Relaxed crystal structures

MgSbAsO6 (P312), relaxed in HSE06:
{"group": "P312", "cell": {"a": 4.965, "c": 4.559}, "sites": [["Mg", "1a", 0, 0, 0], ["As", "1d", "1/3", "2/3", 0.5], ["Sb", "1f", "2/3", "1/3", 0.5], ["O", "6l", 0.3474, -0.0207, 0.274]]}

CdTaSbO6 (P312), relaxed in HSE06:
{"group": "P312", "cell": {"a": 5.275, "c": 4.831}, "sites": [["Cd", "1a", 0, 0, 0], ["Ta", "1d", "1/3", "2/3", 0.5], ["Sb", "1f", "2/3", "1/3", 0.5], ["O", "6l", 0.3685, 0.0013, 0.2796]]}

LuSnSbO6 (P312), relaxed in HSE06:
{"group": "P312", "cell": {"a": 5.263, "c": 4.776}, "sites": [["Lu", "1a", 0, 0, 0], ["Sn", "1d", "1/3", "2/3", 0.5], ["Sb", "1f", "2/3", "1/3", 0.5], ["O", "6l", 0.3587, 0.0107, 0.2728]]}

ZnSbAsO6 (P312), relaxed in HSE06:
{"group": "P312", "cell": {"a": 4.979, "c": 4.54}, "sites": [["Zn", "1a", 0, 0, 0], ["As", "1d", "1/3", "2/3", 0.5], ["Sb", "1f", "2/3", "1/3", 0.5], ["O", "6l", 0.3486, -0.0206, 0.2734]]}

GaGeSbO6 (P312), relaxed in HSE06:
{"group": "P312", "cell": {"a": 4.953, "c": 4.321}, "sites": [["Ga", "1a", 0, 0, 0], ["Ge", "1d", "1/3", "2/3", 0.5], ["Sb", "1f", "2/3", "1/3", 0.5], ["O", "6l", 0.3368, -0.0112, 0.26]]}
